Relaxed structures from a DFT study of these cases:
- the reaction Ti* + CH3OH(g) → Ti(OCH3)* + H* (on O) at a top Ti atom (originally bonded to 5 O) on bare anatase TiO2(101)
- a top Ti atom (originally bonded to 5 O) carrying 1 OCH3 (the surface has 1 H on its O atoms) on bare anatase TiO2(101)

They can include metastable forms and reference structures, such as a clean host or a free molecule. Learned potentials proposed many of the starting structures, and made any amorphous part.

A slab (CH4O129Ti64), relaxed in r2SCAN+rVV10 with the first 48 atoms held:
198
Lattice="12.7285 0 0 -3.7716 12.1569 0 0 0 32.5" pbc="T T F"
O 11.499 0.903 6
O 6.255 2.423 6
O 1.01 3.942 6
O 8.494 5.462 6
O 3.249 6.982 6
O -1.995 8.501 6
O 5.488 10.021 6
O 0.244 11.54 6
O 8.688 0.63 6.66
O 3.443 2.15 6.66
O 10.927 3.67 6.66
O 5.682 5.189 6.66
O 0.438 6.709 6.66
O 7.922 8.229 6.66
O 2.677 9.748 6.66
O -2.568 11.268 6.66
Ti 2.732 0.33 6.878
Ti 10.216 1.849 6.878
Ti 4.971 3.369 6.878
Ti -0.273 4.889 6.878
Ti 7.211 6.408 6.878
Ti 1.966 7.928 6.878
Ti 9.45 9.448 6.878
Ti 4.205 10.967 6.878
Ti 12.449 0.203 7.408
O 1.151 1.494 7.402
Ti 7.205 1.722 7.408
O 8.635 3.014 7.402
Ti 1.96 3.242 7.408
O 3.39 4.533 7.402
Ti 9.444 4.762 7.408
O -1.854 6.053 7.402
Ti 4.199 6.281 7.408
O 5.63 7.573 7.402
Ti -1.045 7.801 7.408
O 0.385 9.092 7.402
Ti 6.439 9.32 7.408
O 7.869 10.612 7.402
Ti 1.194 10.84 7.408
O 2.624 12.132 7.402
O 10.98 1.286 8.378
O 5.735 2.806 8.378
O 0.491 4.326 8.378
O 7.974 5.845 8.378
O 2.73 7.365 8.378
O -2.515 8.884 8.378
O 4.969 10.404 8.378
O -0.276 11.924 8.378
O 7.549 1.467 9.449
O 2.302 2.99 9.447
O 9.788 4.509 9.448
O -0.699 7.549 9.45
O -3.707 12.108 9.447
O 4.539 6.028 9.45
O 6.781 9.071 9.45
O 1.544 10.583 9.467
Ti 11.385 0.987 10.321
Ti 6.138 2.505 10.322
Ti 0.896 4.026 10.321
Ti 8.378 5.547 10.321
Ti 3.132 7.067 10.321
Ti -2.108 8.588 10.322
Ti 5.372 10.108 10.321
Ti 0.149 11.61 10.307
O 4.7 1.22 10.381
O -0.549 2.747 10.377
O 6.937 4.264 10.379
O 1.693 5.785 10.381
O 9.177 7.305 10.379
O 3.931 8.824 10.384
O -1.306 10.342 10.38
O 6.171 11.862 10.38
O 2.374 0.593 10.923
O 9.856 2.113 10.933
O 4.612 3.631 10.924
O -0.632 5.154 10.933
O 6.852 6.673 10.924
O 1.61 8.19 10.943
O 9.093 9.713 10.924
O 3.848 11.228 10.943
Ti 8.429 0.824 10.99
Ti 3.182 2.332 10.985
Ti 10.668 3.861 10.987
Ti 5.425 5.377 10.985
Ti 0.178 6.9 10.991
Ti 7.667 8.419 10.985
Ti 2.438 9.924 11.047
Ti -2.819 11.463 10.984
O 12.242 0.36 11.841
O 6.994 1.875 11.844
O 1.75 3.395 11.841
O 9.234 4.918 11.842
O 3.993 6.449 11.849
O -1.253 7.958 11.844
O 6.218 9.47 11.849
O 0.986 10.994 11.855
O 3.524 2.092 12.949
O 5.758 5.133 12.945
O 7.998 8.173 12.946
O -2.489 11.208 12.949
O 8.765 0.565 12.959
O 11.006 3.612 12.954
O 0.523 6.654 12.959
O 2.765 9.684 13.012
Ti 12.582 0.11 13.807
Ti 7.329 1.622 13.814
Ti 2.088 3.144 13.806
Ti 9.572 4.668 13.809
Ti 4.316 6.188 13.802
Ti -0.911 7.713 13.814
Ti 6.563 9.237 13.803
Ti 1.348 10.727 13.767
O 5.907 0.327 13.873
O 0.659 1.857 13.866
O 8.145 3.372 13.86
O 2.894 4.9 13.864
O 10.387 6.415 13.861
O 5.136 7.937 13.921
O -0.096 9.455 13.873
O 7.372 10.977 13.864
O 11.065 1.228 14.411
O 5.818 2.738 14.411
O 0.572 4.262 14.412
O 8.058 5.784 14.403
O -2.425 8.825 14.412
O -0.198 11.866 14.402
Ti 4.37 1.448 14.473
Ti -0.87 2.983 14.479
Ti 6.621 4.491 14.459
Ti 1.368 6.018 14.484
O 2.819 7.297 14.464
Ti 8.867 7.539 14.46
O 5.06 10.339 14.467
Ti -1.621 10.591 14.473
Ti 5.851 12.104 14.484
Ti 3.667 9.018 14.662
O 2.965 2.495 15.34
O 10.449 4.022 15.35
O 5.205 5.526 15.334
O 7.459 8.585 15.335
O -3.038 11.623 15.341
O 8.205 0.984 15.353
O -0.042 7.065 15.354
O 2.167 10.125 15.393
O 4.771 1.153 16.421
O -0.471 2.689 16.425
O 7.018 4.208 16.4
O 1.732 5.697 16.422
O 9.256 7.245 16.402
O -1.222 10.296 16.422
O 6.268 11.854 16.422
O 3.948 8.806 16.56
Ti 2.52 9.864 17.249
Ti 5.506 5.291 17.338
Ti 7.771 8.368 17.34
Ti 8.547 0.742 17.395
O 1.872 0.963 17.374
Ti 3.304 2.24 17.386
O 9.351 2.491 17.399
Ti 10.781 3.778 17.393
O 4.105 3.98 17.358
O -1.143 5.525 17.399
Ti 0.289 6.812 17.395
O 6.316 7.066 17.383
O 1.102 8.562 17.407
O 8.61 10.093 17.361
Ti -2.694 11.375 17.386
O 3.344 11.604 17.404
Ti 5.535 0.6 17.924
Ti 0.291 2.128 17.926
Ti 7.761 3.66 17.911
Ti 2.517 5.146 17.915
Ti 9.998 6.698 17.913
Ti -0.468 9.73 17.925
Ti 7.024 11.265 17.914
O 7.063 1.831 18.147
O 9.294 4.873 18.146
O 4.027 6.338 18.097
O -1.19 7.906 18.148
O 6.33 9.472 18.087
O 12.33 0.308 18.166
O 1.826 3.326 18.166
O 1.056 10.943 18.167
Ti 4.937 8.084 18.346
O 9.497 0.033 18.802
O 4.252 1.554 18.802
O 11.733 3.077 18.802
O 6.467 4.607 18.77
O 1.248 6.113 18.802
O 8.707 7.649 18.772
O -1.757 10.675 18.803
O 3.414 9.211 18.926
H 3.197 9.366 19.847
O 5.41 7.721 20
H 7.152 7.086 20.853
H 5.776 5.967 20.987
C 6.074 7.018 21.014
H 5.817 7.451 21.984

A slab (CH4O129Ti64), relaxed in r2SCAN+rVV10 with the first 48 atoms held:
198
Lattice="12.7285 0 0 -3.7716 12.1569 0 0 0 32.5" pbc="T T F"
O 11.499 0.903 6
O 6.255 2.423 6
O 1.01 3.942 6
O 8.494 5.462 6
O 3.249 6.982 6
O -1.995 8.501 6
O 5.488 10.021 6
O 0.244 11.54 6
O 8.688 0.63 6.66
O 3.443 2.15 6.66
O 10.927 3.67 6.66
O 5.682 5.189 6.66
O 0.438 6.709 6.66
O 7.922 8.229 6.66
O 2.677 9.748 6.66
O -2.568 11.268 6.66
Ti 2.732 0.33 6.878
Ti 10.216 1.849 6.878
Ti 4.971 3.369 6.878
Ti -0.273 4.889 6.878
Ti 7.211 6.408 6.878
Ti 1.966 7.928 6.878
Ti 9.45 9.448 6.878
Ti 4.205 10.967 6.878
Ti 12.449 0.203 7.408
O 1.151 1.494 7.402
Ti 7.205 1.722 7.408
O 8.635 3.014 7.402
Ti 1.96 3.242 7.408
O 3.39 4.533 7.402
Ti 9.444 4.762 7.408
O -1.854 6.053 7.402
Ti 4.199 6.281 7.408
O 5.63 7.573 7.402
Ti -1.045 7.801 7.408
O 0.385 9.092 7.402
Ti 6.439 9.32 7.408
O 7.869 10.612 7.402
Ti 1.194 10.84 7.408
O 2.624 12.132 7.402
O 10.98 1.286 8.378
O 5.735 2.806 8.378
O 0.491 4.326 8.378
O 7.974 5.845 8.378
O 2.73 7.365 8.378
O -2.515 8.884 8.378
O 4.969 10.404 8.378
O -0.276 11.924 8.378
O 2.303 2.991 9.446
O 4.54 6.029 9.449
O 6.779 9.069 9.448
O -3.708 12.109 9.443
O 7.55 1.467 9.451
O 9.788 4.508 9.45
O -0.698 7.548 9.451
O 1.544 10.583 9.468
Ti 11.387 0.99 10.32
Ti 6.129 2.509 10.313
Ti 0.897 4.03 10.321
Ti 8.378 5.547 10.323
Ti 3.131 7.072 10.32
Ti -2.105 8.587 10.322
Ti 5.365 10.102 10.32
Ti 0.164 11.599 10.316
O 4.704 1.221 10.381
O -0.549 2.748 10.377
O 6.938 4.262 10.38
O 1.692 5.786 10.38
O 9.178 7.303 10.38
O 3.933 8.822 10.388
O -1.305 10.339 10.38
O 6.169 11.864 10.377
O 2.373 0.595 10.92
O 9.858 2.112 10.939
O 4.613 3.63 10.92
O -0.632 5.154 10.935
O 6.852 6.671 10.923
O 1.61 8.19 10.946
O 9.093 9.712 10.917
O 3.85 11.229 10.944
Ti 8.437 0.817 10.982
Ti 3.178 2.325 10.981
Ti 10.669 3.863 10.989
Ti 5.423 5.378 10.985
Ti 0.178 6.901 10.994
Ti 7.669 8.422 10.981
Ti -2.813 11.462 10.974
Ti 2.432 9.928 11.073
O 12.244 0.359 11.837
O 6.994 1.876 11.846
O 1.75 3.397 11.841
O 9.232 4.914 11.846
O 3.99 6.443 11.847
O -1.253 7.955 11.847
O 6.222 9.475 11.846
O 0.985 10.996 11.861
O 3.524 2.094 12.944
O 5.756 5.13 12.945
O 8 8.174 12.94
O -2.489 11.203 12.938
O 8.765 0.564 12.966
O 11.011 3.618 12.96
O 0.523 6.649 12.964
O 2.767 9.684 13.004
Ti 12.593 0.117 13.797
Ti 7.304 1.637 13.767
Ti 2.091 3.153 13.803
Ti 9.571 4.666 13.813
Ti 4.316 6.2 13.798
Ti -0.906 7.707 13.818
Ti 6.546 9.216 13.797
Ti 1.383 10.699 13.824
O 5.915 0.328 13.877
O 0.661 1.86 13.86
O 8.145 3.366 13.868
O 2.894 4.9 13.865
O 10.391 6.407 13.872
O 5.14 7.933 13.906
O -0.089 9.445 13.881
O 7.371 10.981 13.862
O 11.07 1.228 14.407
O 5.817 2.737 14.408
O 0.576 4.26 14.427
O 8.056 5.783 14.391
O -2.425 8.822 14.405
O -0.196 11.861 14.391
Ti 4.364 1.434 14.461
Ti -0.866 2.984 14.482
Ti 6.616 4.498 14.462
Ti 1.374 6.021 14.493
O 2.819 7.297 14.461
Ti 8.868 7.542 14.453
O 5.07 10.337 14.485
Ti -1.612 10.587 14.453
Ti 5.88 12.083 14.46
Ti 3.654 9.026 14.718
O 2.965 2.49 15.337
O 5.202 5.526 15.337
O 7.454 8.578 15.328
O -3.025 11.629 15.328
O 8.194 0.982 15.367
O 10.44 4.003 15.36
O -0.039 7.062 15.362
O 2.197 10.119 15.403
O 4.757 1.133 16.407
O -0.468 2.679 16.433
O 7.031 4.224 16.4
O 1.746 5.704 16.434
O 9.243 7.234 16.395
O -1.218 10.292 16.409
O 6.287 11.897 16.433
O 3.986 8.758 16.542
Ti 8.463 0.788 17.247
Ti 5.505 5.32 17.343
Ti 7.721 8.31 17.335
O 8.587 10.11 17.301
O 1.872 0.954 17.377
Ti 3.315 2.256 17.37
Ti 10.788 3.774 17.401
O 4.108 3.98 17.354
O -1.144 5.513 17.399
Ti 0.297 6.797 17.403
O 6.326 7.056 17.37
O 1.122 8.535 17.446
Ti 2.6 9.787 17.435
Ti -2.661 11.377 17.367
O 9.365 2.457 17.455
O 3.372 11.598 17.454
Ti 7.117 11.21 17.838
Ti 5.506 0.567 17.908
Ti 0.299 2.127 17.932
Ti 7.758 3.677 17.913
Ti 2.524 5.147 17.931
Ti 9.998 6.702 17.902
Ti -0.451 9.716 17.907
O 7.047 1.833 18.074
O 9.297 4.869 18.138
O 4.027 6.334 18.126
O -1.193 7.9 18.127
O 6.34 9.482 18.111
O 1.044 10.938 18.146
O 12.321 0.297 18.181
O 1.832 3.317 18.161
Ti 4.856 8.135 18.43
O 4.262 1.555 18.788
O 11.748 3.077 18.81
O 6.467 4.603 18.775
O 1.233 6.08 18.813
O 8.706 7.652 18.762
O -1.758 10.653 18.782
O 3.469 9.249 18.925
O 5.673 12.098 18.883
H 5.082 11.507 19.368
O 5.468 7.713 20.023
H 6.344 6.07 20.864
C 6.264 7.148 21.025
H 7.265 7.586 20.986
H 5.812 7.345 22

A slab (CH4O129Ti64), relaxed in r2SCAN+rVV10 with the first 48 atoms held:
198
Lattice="12.7285 0 0 -3.7716 12.1569 0 0 0 32.5" pbc="T T F"
O 11.499 0.903 6
O 6.255 2.423 6
O 1.01 3.942 6
O 8.494 5.462 6
O 3.249 6.982 6
O -1.995 8.501 6
O 5.488 10.021 6
O 0.244 11.54 6
O 8.688 0.63 6.66
O 3.443 2.15 6.66
O 10.927 3.67 6.66
O 5.682 5.189 6.66
O 0.438 6.709 6.66
O 7.922 8.229 6.66
O 2.677 9.748 6.66
O -2.568 11.268 6.66
Ti 2.732 0.33 6.878
Ti 10.216 1.849 6.878
Ti 4.971 3.369 6.878
Ti -0.273 4.889 6.878
Ti 7.211 6.408 6.878
Ti 1.966 7.928 6.878
Ti 9.45 9.448 6.878
Ti 4.205 10.967 6.878
Ti 12.449 0.203 7.408
O 1.151 1.494 7.402
Ti 7.205 1.722 7.408
O 8.635 3.014 7.402
Ti 1.96 3.242 7.408
O 3.39 4.533 7.402
Ti 9.444 4.762 7.408
O -1.854 6.053 7.402
Ti 4.199 6.281 7.408
O 5.63 7.573 7.402
Ti -1.045 7.801 7.408
O 0.385 9.092 7.402
Ti 6.439 9.32 7.408
O 7.869 10.612 7.402
Ti 1.194 10.84 7.408
O 2.624 12.132 7.402
O 10.98 1.286 8.378
O 5.735 2.806 8.378
O 0.491 4.326 8.378
O 7.974 5.845 8.378
O 2.73 7.365 8.378
O -2.515 8.884 8.378
O 4.969 10.404 8.378
O -0.276 11.924 8.378
O 7.55 1.466 9.449
O 2.302 2.991 9.446
O 9.788 4.509 9.45
O 4.538 6.028 9.449
O -0.698 7.548 9.449
O 6.781 9.072 9.449
O -3.709 12.108 9.445
O 1.543 10.583 9.466
Ti 11.385 0.986 10.322
Ti 6.136 2.503 10.321
Ti 0.897 4.027 10.321
Ti 8.379 5.547 10.321
Ti 3.131 7.074 10.318
Ti -2.106 8.59 10.321
Ti 5.365 10.107 10.318
Ti 0.16 11.602 10.316
O 4.702 1.22 10.381
O -0.549 2.748 10.378
O 6.938 4.263 10.377
O 1.695 5.785 10.383
O 9.178 7.304 10.377
O 3.932 8.824 10.382
O -1.306 10.34 10.38
O 6.172 11.86 10.383
O 2.373 0.594 10.918
O 9.857 2.113 10.933
O 4.613 3.631 10.924
O -0.631 5.153 10.933
O 6.852 6.672 10.919
O 1.61 8.189 10.942
O 9.093 9.712 10.924
O 3.849 11.229 10.942
Ti 8.43 0.823 10.989
Ti 3.181 2.327 10.98
Ti 10.669 3.861 10.987
Ti 5.427 5.374 10.979
Ti 0.179 6.899 10.989
Ti 7.669 8.418 10.979
Ti -2.815 11.465 10.98
Ti 2.431 9.93 11.062
O 12.243 0.36 11.841
O 6.996 1.874 11.843
O 1.75 3.393 11.841
O 9.232 4.92 11.845
O 3.999 6.455 11.849
O -1.251 7.956 11.844
O 6.214 9.462 11.849
O 0.987 10.994 11.859
O 3.522 2.087 12.944
O 5.764 5.132 12.94
O 8 8.167 12.94
O -2.484 11.211 12.944
O 8.769 0.567 12.961
O 11.004 3.613 12.956
O 0.523 6.65 12.961
O 2.77 9.679 13.002
Ti 12.584 0.109 13.805
Ti 7.328 1.615 13.81
Ti 2.09 3.142 13.804
Ti 9.567 4.672 13.809
Ti 4.31 6.193 13.788
Ti -0.906 7.716 13.81
Ti 6.557 9.242 13.788
Ti 1.381 10.703 13.818
O 5.917 0.322 13.876
O 0.659 1.857 13.867
O 8.144 3.374 13.859
O 2.893 4.896 13.864
O 10.385 6.415 13.86
O -0.089 9.447 13.876
O 7.375 10.979 13.864
O 5.167 7.914 13.969
O 11.067 1.227 14.414
O 5.816 2.733 14.397
O 0.573 4.26 14.414
Ti 6.618 4.482 14.449
O 8.055 5.786 14.431
Ti 8.874 7.546 14.449
O -2.422 8.829 14.397
O -0.189 11.86 14.403
Ti 4.372 1.438 14.461
Ti -0.868 2.982 14.475
Ti 1.37 6.016 14.486
O 2.82 7.295 14.451
O 5.062 10.339 14.452
Ti -1.611 10.592 14.461
Ti 5.853 12.103 14.486
Ti 3.651 9.031 14.693
O 2.97 2.486 15.336
O 10.448 4.022 15.349
O 5.193 5.507 15.332
O 7.474 8.602 15.332
O -3.028 11.621 15.336
O 8.208 0.984 15.357
O -0.042 7.062 15.357
O 2.194 10.105 15.397
H 6.041 7.271 16.196
O 4.778 1.146 16.416
O -0.475 2.692 16.428
O 6.993 4.164 16.399
O 1.731 5.695 16.429
O 9.289 7.281 16.4
O -1.213 10.291 16.415
O 6.268 11.853 16.429
O 4.002 8.769 16.536
O 6.294 7.083 17.118
Ti 8.538 0.742 17.389
O 1.872 0.964 17.356
Ti 3.298 2.198 17.378
O 9.344 2.5 17.396
Ti 10.774 3.783 17.378
O 4.1 3.945 17.355
Ti 5.443 5.192 17.351
O -1.153 5.528 17.396
Ti 0.287 6.82 17.388
O 1.115 8.543 17.422
Ti 7.848 8.456 17.352
Ti 2.595 9.809 17.419
O 8.641 10.108 17.356
Ti -2.657 11.392 17.378
O 3.365 11.597 17.422
Ti 5.542 0.578 17.916
Ti 0.277 2.139 17.937
Ti 7.763 3.655 17.903
Ti 2.495 5.151 17.934
Ti 10.004 6.696 17.904
Ti -0.445 9.73 17.916
Ti 7.014 11.284 17.934
O 7.06 1.833 18.145
O 9.282 4.882 18.124
O 4.034 6.318 18.077
O -1.193 7.908 18.145
O 6.354 9.469 18.076
O 1.058 10.941 18.145
O 12.342 0.308 18.165
O 1.829 3.314 18.166
Ti 4.825 8.167 18.386
O 9.506 0.054 18.808
O 4.246 1.527 18.792
O 11.723 3.084 18.8
O 6.468 4.64 18.763
O 1.231 6.098 18.808
O 8.679 7.641 18.764
O -1.734 10.686 18.792
O 3.429 9.196 18.917
O 5.528 7.641 19.906
H 7.267 7.304 20.917
H 6.061 5.998 20.994
C 6.2 7.082 20.996
H 5.801 7.505 21.921
